Relaxed structures from a DFT study of these cases:
- bis(ethylcyclopentadienyl)ruthenium adsorbed on a full inhibitor layer of hexanethiol (bound by HexSH → C6H13S* + ½ H2; 5.6 per nm²) on bare TiN(100)
- the reaction Ru(EtCp)2 → C14H17Ru* + H* (by C-H scission, on the surface's metal atoms; Ru(EtCp)2 = bis(ethylcyclopentadienyl)ruthenium) at a full inhibitor layer of hexanethiol (bound by HexSH → C6H13S* + ½ H2; 5.6 per nm²) on bare TiN(100)
- the reaction [C6H13S]* + Ru(EtCp)2 → EtCp* + [C6H13S]Ru(EtCp) (Ru(EtCp)2 = bis(ethylcyclopentadienyl)ruthenium) at a full inhibitor layer of hexanethiol (bound by HexSH → C6H13S* + ½ H2; 5.6 per nm²) on bare TiN(100)
- bis(ethylcyclopentadienyl)ruthenium adsorbed on a full inhibitor layer of hexanethiol (bound by HexSH → C6H13S* + ½ H2; 5.6 per nm²), less one molecule per cell, on bare TiN(100)
- the reaction Ru(EtCp)2 → C14H17Ru* + H* (by C-H scission, on the surface's metal atoms; Ru(EtCp)2 = bis(ethylcyclopentadienyl)ruthenium) at a full inhibitor layer of hexanethiol (bound by HexSH → C6H13S* + ½ H2; 5.6 per nm²), less one molecule per cell, on bare TiN(100)
- the reaction [C6H13S]* + Ru(EtCp)2 → EtCp* + [C6H13S]Ru(EtCp) (Ru(EtCp)2 = bis(ethylcyclopentadienyl)ruthenium) at a full inhibitor layer of hexanethiol (bound by HexSH → C6H13S* + ½ H2; 5.6 per nm²), less one molecule per cell, on bare TiN(100)

They can include metastable forms and reference structures, such as a clean host or a free molecule. Learned potentials proposed many of the starting structures, and made any amorphous part.

A slab (C68H135N80RuS9Ti80), relaxed in r2SCAN+rVV10 with the first 80 atoms held:
373
Lattice="13.3585 0 0 0 13.3585 0 0 0 35" pbc="T T F"
N 0 0 6
N 6.679 0 6
Ti 4.676 0.668 6
Ti 11.355 0.668 6
N 2.672 1.336 6
N 9.351 1.336 6
Ti 0.668 2.004 6
Ti 7.347 2.004 6
N 5.343 2.672 6
N 12.023 2.672 6
Ti 3.34 3.34 6
Ti 10.019 3.34 6
N 1.336 4.008 6
N 8.015 4.008 6
Ti 6.011 4.676 6
Ti 12.691 4.676 6
N 4.008 5.343 6
N 10.687 5.343 6
Ti 2.004 6.011 6
Ti 8.683 6.011 6
N 0 6.679 6
N 6.679 6.679 6
Ti 4.676 7.347 6
Ti 11.355 7.347 6
N 2.672 8.015 6
N 9.351 8.015 6
Ti 0.668 8.683 6
Ti 7.347 8.683 6
N 5.343 9.351 6
N 12.023 9.351 6
Ti 3.34 10.019 6
Ti 10.019 10.019 6
N 1.336 10.687 6
N 8.015 10.687 6
Ti 6.011 11.355 6
Ti 12.691 11.355 6
N 4.008 12.023 6
N 10.687 12.023 6
Ti 2.004 12.691 6
Ti 8.683 12.691 6
Ti 0 0 8.112
Ti 6.679 0 8.112
N 4.676 0.668 8.112
N 11.355 0.668 8.112
Ti 2.672 1.336 8.112
Ti 9.351 1.336 8.112
N 0.668 2.004 8.112
N 7.347 2.004 8.112
Ti 5.343 2.672 8.112
Ti 12.023 2.672 8.112
N 3.34 3.34 8.112
N 10.019 3.34 8.112
Ti 1.336 4.008 8.112
Ti 8.015 4.008 8.112
N 6.011 4.676 8.112
N 12.691 4.676 8.112
Ti 4.008 5.343 8.112
Ti 10.687 5.343 8.112
N 2.004 6.011 8.112
N 8.683 6.011 8.112
Ti 0 6.679 8.112
Ti 6.679 6.679 8.112
N 4.676 7.347 8.112
N 11.355 7.347 8.112
Ti 2.672 8.015 8.112
Ti 9.351 8.015 8.112
N 0.668 8.683 8.112
N 7.347 8.683 8.112
Ti 5.343 9.351 8.112
Ti 12.023 9.351 8.112
N 3.34 10.019 8.112
N 10.019 10.019 8.112
Ti 1.336 10.687 8.112
Ti 8.015 10.687 8.112
N 6.011 11.355 8.112
N 12.691 11.355 8.112
Ti 4.008 12.023 8.112
Ti 10.687 12.023 8.112
N 2.004 12.691 8.112
N 8.683 12.691 8.112
Ti 4.683 0.681 10.222
Ti 11.342 0.658 10.235
Ti 0.68 2.011 10.224
Ti 7.338 1.987 10.231
Ti 3.327 3.344 10.24
Ti 10.035 3.34 10.221
Ti 6.019 4.659 10.207
Ti 12.68 4.673 10.238
Ti 2.02 6.021 10.229
Ti 8.69 5.996 10.214
N 6.676 6.682 10.235
Ti 4.65 7.336 10.229
Ti 11.361 7.362 10.238
Ti 0.664 8.671 10.242
Ti 7.369 8.696 10.236
N 5.344 9.348 10.24
Ti 3.33 10.033 10.212
Ti 10.004 10.012 10.232
Ti 5.999 11.369 10.219
Ti 12.702 11.355 10.231
Ti 1.986 12.687 10.234
Ti 8.694 12.684 10.234
N 13.351 0.008 10.268
N 2.675 1.331 10.269
N 9.346 1.338 10.267
N 5.337 2.676 10.265
N 12.029 2.662 10.27
N 1.331 4.02 10.27
N 8.022 3.989 10.258
N 4.015 5.336 10.271
N 10.688 5.352 10.267
N 0.004 6.671 10.275
N 2.668 8.025 10.272
N 9.352 8.007 10.265
N 12.019 9.357 10.274
N 1.334 10.678 10.272
N 8.005 10.692 10.269
N 3.997 12.038 10.26
N 10.691 12.01 10.274
N 6.684 13.351 10.268
N 6.077 4.694 12.233
N 8.62 5.963 12.24
Ti 6.681 6.682 12.219
Ti 5.343 9.348 12.227
N 3.389 10.058 12.243
N 11.288 0.633 12.292
N 4.733 0.7 12.252
N 0.728 2.039 12.256
N 7.283 1.971 12.29
N 3.279 3.316 12.304
N 10.079 3.367 12.252
N 12.623 4.646 12.289
N 2.079 6.048 12.266
N 11.412 7.372 12.296
N 0.612 8.656 12.313
N 9.942 9.983 12.287
N 5.934 11.335 12.264
N 12.748 11.384 12.266
N 1.936 12.663 12.291
N 8.738 12.716 12.278
Ti 13.351 0.02 12.377
Ti 2.686 1.323 12.373
Ti 9.345 1.353 12.378
Ti 5.337 2.702 12.375
Ti 12.038 2.652 12.369
Ti 1.332 4.036 12.378
Ti 8.037 3.964 12.354
Ti 4.034 5.332 12.378
Ti 10.665 5.379 12.363
Ti 0.018 6.661 12.38
N 4.683 7.348 12.4
Ti 2.68 8.037 12.394
Ti 9.344 8.006 12.374
N 7.339 8.68 12.424
Ti 12.019 9.367 12.384
Ti 1.358 10.655 12.379
Ti 7.992 10.693 12.381
Ti 10.699 11.996 12.376
Ti 3.988 12.063 12.367
Ti 6.693 13.329 12.368
S 3.589 0.109 14.505
S 12.956 1.418 14.51
S 8.958 2.752 14.51
S 4.969 4.126 14.514
S 0.889 5.429 14.516
S 10.023 6.819 14.515
S 11.605 10.742 14.53
S 7.55 12.038 14.52
S 2.337 9.41 14.554
H 7.894 5.701 14.695
H 12.046 4.569 14.973
H 9.411 9.947 15.135
H 5.333 11.226 15.085
H 10.788 0.592 15.187
H 6.784 1.924 15.168
H 2.791 3.324 15.166
H 7.36 8.082 15.23
H 0.191 8.55 15.233
H 1.403 12.674 15.163
C 8.528 6.274 15.386
C 12.926 4.795 15.587
C 6.277 11.347 15.63
C 11.748 0.745 15.693
C 7.742 2.071 15.678
C 3.739 3.489 15.69
C 10.351 10.089 15.677
C 2.361 12.812 15.676
C 1.138 8.734 15.752
H 6.617 10.355 15.94
H 8.104 1.084 15.978
H 4.095 2.513 16.027
H 13.27 3.846 16.004
C 7.742 7.414 16.015
H 10.69 9.101 16
H 2.711 11.823 15.979
H 12.115 13.119 15.996
H 1.524 7.765 16.081
H 8.844 5.565 16.155
H 5.911 6.3 16.243
H 12.267 6.733 16.214
H 1.778 1.328 16.544
H 3.211 5.412 16.469
H 9.797 11.986 16.513
H 5.687 13.216 16.496
H 11.149 2.612 16.555
H 7.155 3.938 16.554
H 8.412 8.021 16.633
H 0.526 10.622 16.567
C 12.559 5.787 16.678
C 6.097 12.259 16.837
C 2.212 0.379 16.875
C 11.593 1.67 16.89
C 7.588 2.987 16.881
C 3.55 4.444 16.858
H 10.659 4.812 16.892
C 6.6 6.88 16.869
H 5.333 8.63 16.92
C 0.931 9.673 16.932
C 10.159 11.016 16.866
H 3.208 0.609 17.272
H 12.587 1.913 17.287
H 8.583 3.212 17.285
H 1.614 3.656 17.335
H 4.514 4.614 17.348
H 0.078 5.995 17.3
H 11.132 11.193 17.34
H 7.085 12.476 17.259
H 1.903 9.898 17.388
C 11.413 5.272 17.542
H 12.382 8.87 17.53
H 8.207 10.306 17.454
H 4.209 11.471 17.542
H 9.741 0.847 17.63
H 5.717 2.192 17.598
H 7.016 6.171 17.598
C 5.836 7.955 17.625
H 0.354 12.924 17.606
H 10.337 7.121 17.712
C 2.54 3.911 17.865
C 9.196 10.453 17.905
C 5.215 11.671 17.933
C 10.748 1.068 18.007
C 6.727 2.385 17.982
H 4.049 6.833 17.995
C 13.353 9.094 17.989
C 1.362 13.132 17.985
H 11.775 4.469 18.194
H 6.545 8.572 18.194
H 9.539 9.457 18.216
H 5.617 10.699 18.239
H 11.176 0.103 18.307
H 7.132 1.407 18.27
H 2.91 2.969 18.288
H 0.388 8.132 18.344
H 1.781 12.161 18.275
C 10.745 6.352 18.382
H 8.943 5.215 18.635
H 1.86 5.829 18.575
C 4.809 7.359 18.577
H 12.826 11.008 18.82
H 8.641 12.313 18.837
H 4.676 0.182 18.867
H 0.808 1.623 18.935
H 10.178 2.924 18.933
H 6.257 4.265 18.92
H 3.581 9.12 18.91
C 2.196 4.872 18.998
H 11.49 6.858 19.006
C 9.07 11.347 19.131
C 1.266 0.668 19.215
C 10.647 1.978 19.224
C 6.645 3.279 19.21
H 5.304 6.594 19.191
C 13.146 10.023 19.18
C 5.126 12.582 19.152
H 0.309 3.898 19.277
C 9.632 5.794 19.261
H 8.386 7.568 19.326
C 4.143 8.378 19.484
H 10.072 11.574 19.512
H 6.142 12.821 19.492
H 2.279 0.913 19.563
H 11.658 2.236 19.569
H 7.656 3.455 19.597
H 3.094 5.103 19.588
H 11.167 9.358 19.682
H 0.748 10.188 19.686
H 4.771 2.512 19.927
C 1.111 4.304 19.907
H 7.239 10.491 19.871
H 8.856 1.11 20.029
H 10.066 5.081 19.971
C 8.852 6.86 20.017
H 3.34 11.699 19.963
H 12.832 13.147 19.997
H 4.889 8.914 20.077
H 3.457 7.896 20.184
C 12.127 9.506 20.189
C 5.777 2.705 20.32
H 0.059 6.145 20.337
C 8.237 10.74 20.252
C 4.343 11.977 20.31
C 0.478 0.041 20.357
C 9.864 1.365 20.377
H 1.519 3.449 20.457
H 12.437 8.516 20.541
H 6.176 1.73 20.622
H 8.058 6.421 20.626
H 8.691 9.789 20.554
H 4.83 11.041 20.609
H 0.943 12.447 20.639
H 10.331 0.416 20.667
H 9.508 7.432 20.681
C 0.518 5.311 20.879
H 1.47 8.038 21.02
H 11.585 11.415 21.07
H 5.283 4.6 21.235
H 7.671 12.614 21.19
H 3.772 0.491 21.25
H 13.222 1.875 21.342
H 9.271 3.219 21.336
C 11.944 10.432 21.385
C 5.69 3.628 21.525
H 13.1 4.856 21.5
H 1.276 5.728 21.547
C 8.113 11.653 21.465
C 4.234 12.896 21.519
C 0.366 0.935 21.583
C 9.769 2.28 21.59
H 5.321 7.001 21.594
H 3.15 10.002 21.78
H 6.982 8.786 21.891
H 12.888 10.579 21.913
H 9.095 11.859 21.899
H 5.221 13.115 21.935
H 1.353 1.182 21.982
H 10.763 2.527 21.973
H 6.678 3.805 21.957
C 1.473 8.534 21.978
H 11.222 10.026 22.097
H 7.489 11.208 22.242
H 5.051 3.218 22.311
H 3.629 12.446 22.31
H 13.156 0.447 22.379
H 9.205 1.814 22.401
C 2.358 9.58 22.38
H 3.421 5.327 22.524
H 5.427 9.363 22.519
C 5.681 7.215 22.604
C 6.228 8.634 22.665
H 6.498 6.506 22.79
H 13.142 7.538 23.052
C 0.572 8.275 23.057
C 3.557 5.938 23.404
C 4.578 6.929 23.574
H 6.697 8.842 23.629
Ru 2.6 7.867 23.709
C 2.004 9.96 23.712
C 0.893 9.16 24.139
H 2.488 10.721 24.307
C 2.762 5.89 24.59
H 1.914 5.244 24.761
C 4.398 7.497 24.878
H 12.134 7.637 25.237
H 5.001 8.279 25.314
H 12.742 10.06 25.318
C 0.164 9.296 25.438
C 3.283 6.857 25.505
C 12.888 8.004 25.936
H 0.286 7.226 26.049
H 0.857 9.686 26.189
H 2.904 7.07 26.493
H 12.398 8.156 26.898

A slab (C54H117N80S9Ti80), relaxed in r2SCAN+rVV10 with the first 80 atoms held:
340
Lattice="13.3585 0 0 0 13.3585 0 0 0 30" pbc="T T F"
N 0 0 6
N 6.679 0 6
Ti 4.676 0.668 6
Ti 11.355 0.668 6
N 2.672 1.336 6
N 9.351 1.336 6
Ti 0.668 2.004 6
Ti 7.347 2.004 6
N 5.343 2.672 6
N 12.023 2.672 6
Ti 3.34 3.34 6
Ti 10.019 3.34 6
N 1.336 4.008 6
N 8.015 4.008 6
Ti 6.011 4.676 6
Ti 12.691 4.676 6
N 4.008 5.343 6
N 10.687 5.343 6
Ti 2.004 6.011 6
Ti 8.683 6.011 6
N 0 6.679 6
N 6.679 6.679 6
Ti 4.676 7.347 6
Ti 11.355 7.347 6
N 2.672 8.015 6
N 9.351 8.015 6
Ti 0.668 8.683 6
Ti 7.347 8.683 6
N 5.343 9.351 6
N 12.023 9.351 6
Ti 3.34 10.019 6
Ti 10.019 10.019 6
N 1.336 10.687 6
N 8.015 10.687 6
Ti 6.011 11.355 6
Ti 12.691 11.355 6
N 4.008 12.023 6
N 10.687 12.023 6
Ti 2.004 12.691 6
Ti 8.683 12.691 6
Ti 0 0 8.112
Ti 6.679 0 8.112
N 4.676 0.668 8.112
N 11.355 0.668 8.112
Ti 2.672 1.336 8.112
Ti 9.351 1.336 8.112
N 0.668 2.004 8.112
N 7.347 2.004 8.112
Ti 5.343 2.672 8.112
Ti 12.023 2.672 8.112
N 3.34 3.34 8.112
N 10.019 3.34 8.112
Ti 1.336 4.008 8.112
Ti 8.015 4.008 8.112
N 6.011 4.676 8.112
N 12.691 4.676 8.112
Ti 4.008 5.343 8.112
Ti 10.687 5.343 8.112
N 2.004 6.011 8.112
N 8.683 6.011 8.112
Ti 0 6.679 8.112
Ti 6.679 6.679 8.112
N 4.676 7.347 8.112
N 11.355 7.347 8.112
Ti 2.672 8.015 8.112
Ti 9.351 8.015 8.112
N 0.668 8.683 8.112
N 7.347 8.683 8.112
Ti 5.343 9.351 8.112
Ti 12.023 9.351 8.112
N 3.34 10.019 8.112
N 10.019 10.019 8.112
Ti 1.336 10.687 8.112
Ti 8.015 10.687 8.112
N 6.011 11.355 8.112
N 12.691 11.355 8.112
Ti 4.008 12.023 8.112
Ti 10.687 12.023 8.112
N 2.004 12.691 8.112
N 8.683 12.691 8.112
Ti 4.683 0.68 10.222
Ti 11.341 0.658 10.235
Ti 0.68 2.011 10.224
Ti 7.338 1.987 10.23
Ti 3.327 3.344 10.238
Ti 10.034 3.339 10.221
Ti 6.02 4.659 10.206
Ti 12.679 4.673 10.238
Ti 2.02 6.021 10.228
Ti 8.691 5.997 10.214
N 6.677 6.682 10.235
Ti 4.651 7.337 10.229
Ti 11.36 7.361 10.238
Ti 0.664 8.671 10.242
Ti 7.37 8.697 10.235
N 5.345 9.349 10.24
Ti 3.33 10.033 10.211
Ti 10.005 10.012 10.233
Ti 6.001 11.37 10.22
Ti 12.701 11.355 10.23
Ti 1.987 12.687 10.235
Ti 8.694 12.684 10.234
N 13.351 0.008 10.268
N 2.675 1.331 10.269
N 9.345 1.338 10.267
N 5.337 2.676 10.264
N 12.028 2.661 10.27
N 1.331 4.02 10.269
N 8.023 3.99 10.258
N 4.015 5.336 10.27
N 10.688 5.352 10.267
N 0.004 6.671 10.275
N 2.669 8.025 10.271
N 9.353 8.007 10.265
N 12.018 9.357 10.274
N 1.333 10.678 10.272
N 8.006 10.692 10.269
N 3.998 12.037 10.261
N 10.69 12.01 10.274
N 6.684 13.351 10.268
N 6.078 4.696 12.231
N 8.621 5.963 12.241
Ti 6.681 6.682 12.218
Ti 5.344 9.348 12.227
N 3.39 10.059 12.242
N 11.287 0.632 12.291
N 4.733 0.7 12.254
N 0.728 2.038 12.258
N 7.283 1.971 12.29
N 3.277 3.315 12.302
N 10.078 3.367 12.254
N 12.622 4.645 12.288
N 2.081 6.049 12.264
N 11.412 7.371 12.297
N 0.612 8.655 12.312
N 9.943 9.984 12.289
N 5.936 11.336 12.268
N 12.747 11.384 12.265
N 1.936 12.662 12.292
N 8.737 12.716 12.276
Ti 13.35 0.019 12.377
Ti 2.686 1.322 12.374
Ti 9.343 1.354 12.378
Ti 5.338 2.7 12.372
Ti 12.037 2.652 12.369
Ti 1.333 4.034 12.375
Ti 8.037 3.965 12.355
Ti 4.035 5.332 12.374
Ti 10.665 5.379 12.362
Ti 0.018 6.66 12.377
N 4.683 7.349 12.4
Ti 2.681 8.037 12.392
Ti 9.343 8.007 12.376
N 7.34 8.681 12.425
Ti 12.019 9.367 12.386
Ti 1.358 10.655 12.378
Ti 7.993 10.694 12.384
Ti 10.699 11.996 12.376
Ti 3.989 12.061 12.368
Ti 6.694 13.33 12.37
S 3.589 0.103 14.511
S 12.943 1.416 14.511
S 8.945 2.762 14.514
S 4.966 4.117 14.503
S 0.892 5.425 14.511
S 10.016 6.829 14.521
S 2.339 9.415 14.549
S 11.617 10.742 14.533
S 7.57 12.045 14.527
H 7.881 5.723 14.702
H 12.048 4.564 14.962
H 2.783 3.312 15.14
H 5.361 11.237 15.123
H 10.769 0.584 15.166
H 6.766 1.942 15.17
H 7.36 8.11 15.231
H 0.193 8.559 15.235
H 9.431 9.952 15.173
H 1.4 12.669 15.163
C 8.517 6.295 15.392
C 12.93 4.784 15.577
C 11.723 0.741 15.682
C 7.722 2.095 15.685
C 3.728 3.478 15.668
C 1.144 8.736 15.748
C 10.383 10.08 15.698
C 6.311 11.363 15.657
C 2.355 12.815 15.681
H 8.081 1.111 16
H 4.082 2.502 16.009
H 13.272 3.832 15.987
C 7.736 7.441 16.018
H 10.723 9.086 15.998
H 6.656 10.373 15.971
H 2.705 11.83 15.996
H 12.09 13.117 15.989
H 1.529 7.765 16.068
H 8.829 5.587 16.164
H 5.898 6.339 16.244
H 12.275 6.719 16.217
H 3.204 5.405 16.43
H 1.774 1.343 16.523
H 11.106 2.605 16.537
H 7.144 3.98 16.525
H 5.745 13.242 16.516
H 8.409 8.044 16.636
H 0.524 10.614 16.588
H 9.843 11.963 16.577
C 12.565 5.769 16.675
C 3.539 4.44 16.828
C 2.196 0.394 16.869
C 11.551 1.666 16.877
C 7.56 3.029 16.874
H 10.662 4.799 16.877
C 6.588 6.917 16.871
H 5.347 8.685 16.906
C 0.952 9.667 16.937
C 10.217 10.988 16.906
C 6.14 12.281 16.862
H 3.188 0.62 17.279
H 12.54 1.914 17.285
H 8.551 3.248 17.289
H 1.588 3.701 17.346
H 4.506 4.615 17.313
H 0.084 5.97 17.299
H 7.129 12.484 17.29
H 1.931 9.902 17.371
H 11.2 11.162 17.361
C 11.418 5.25 17.532
H 8.282 10.256 17.513
H 4.236 11.521 17.548
H 9.694 0.836 17.6
H 5.669 2.263 17.57
H 6.997 6.21 17.603
C 5.823 7.998 17.618
H 12.42 8.859 17.587
H 0.322 12.956 17.584
H 10.36 7.106 17.714
C 2.534 3.933 17.852
H 4.017 6.897 17.918
C 10.697 1.061 17.986
C 6.672 2.459 17.972
C 0.052 9.063 18.011
C 9.276 10.402 17.953
C 5.239 11.711 17.952
C 1.325 13.167 17.975
H 11.776 4.44 18.177
H 6.528 8.599 18.209
H 9.631 9.404 18.241
H 11.125 0.098 18.29
H 7.063 1.486 18.294
H 2.887 2.985 18.275
H 0.455 8.089 18.319
H 5.625 10.736 18.268
H 1.735 12.199 18.287
C 10.755 6.326 18.38
H 1.933 5.878 18.538
C 4.76 7.408 18.534
H 8.941 5.205 18.609
H 6.215 4.373 18.847
H 3.608 9.223 18.837
H 4.721 0.236 18.867
H 0.771 1.678 18.889
H 10.105 2.912 18.91
H 12.91 10.947 18.931
H 8.757 12.255 18.918
C 2.262 4.924 18.974
H 11.502 6.817 19.015
C 1.217 0.723 19.189
C 10.58 1.969 19.203
C 6.567 3.386 19.176
C 9.63 5.773 19.245
H 5.225 6.632 19.157
C 13.26 9.954 19.239
C 9.153 11.271 19.198
C 5.142 12.627 19.166
H 8.393 7.551 19.301
H 0.337 4.082 19.41
C 4.072 8.426 19.426
H 2.226 0.964 19.549
H 3.194 5.148 19.509
H 6.155 12.844 19.53
H 11.587 2.235 19.553
H 7.569 3.548 19.595
H 10.154 11.46 19.606
H 0.888 10.113 19.696
H 4.652 2.679 19.849
H 11.319 9.246 19.821
H 7.285 10.446 19.869
H 3.317 11.793 19.94
H 8.79 1.089 20
C 1.215 4.436 19.965
H 10.049 5.051 19.956
C 8.855 6.844 19.996
H 3.291 7.96 20.03
H 12.76 13.239 19.967
H 4.785 8.894 20.108
C 0.407 0.122 20.331
C 5.649 2.862 20.27
C 12.303 9.392 20.282
C 8.278 10.66 20.284
C 4.319 12.044 20.308
C 9.796 1.35 20.352
H 0.364 6.369 20.416
H 1.603 3.565 20.503
H 10.267 0.404 20.642
H 6.015 1.888 20.612
H 8.058 6.413 20.608
H 12.643 8.396 20.587
H 8.698 9.692 20.577
H 4.771 11.097 20.624
H 0.856 12.526 20.629
H 9.515 7.414 20.656
C 0.787 5.513 20.95
H 5.133 4.782 21.132
H 3.755 0.572 21.226
H 11.825 11.282 21.244
H 13.177 1.981 21.284
H 9.184 3.198 21.313
H 7.708 12.519 21.253
C 5.538 3.817 21.45
C 0.301 1.036 21.544
H 1.639 5.875 21.532
C 12.167 10.278 21.514
C 8.14 11.549 21.513
C 4.208 12.976 21.507
C 9.69 2.262 21.566
H 0.032 5.15 21.653
H 1.291 1.272 21.945
H 10.681 2.518 21.95
H 6.519 4.002 21.896
H 5.193 13.194 21.928
H 13.127 10.388 22.024
H 9.115 11.738 21.97
H 4.884 3.423 22.231
H 11.453 9.864 22.23
H 13.078 0.573 22.344
H 7.498 11.092 22.269
H 3.596 12.538 22.299
H 9.13 1.791 22.376
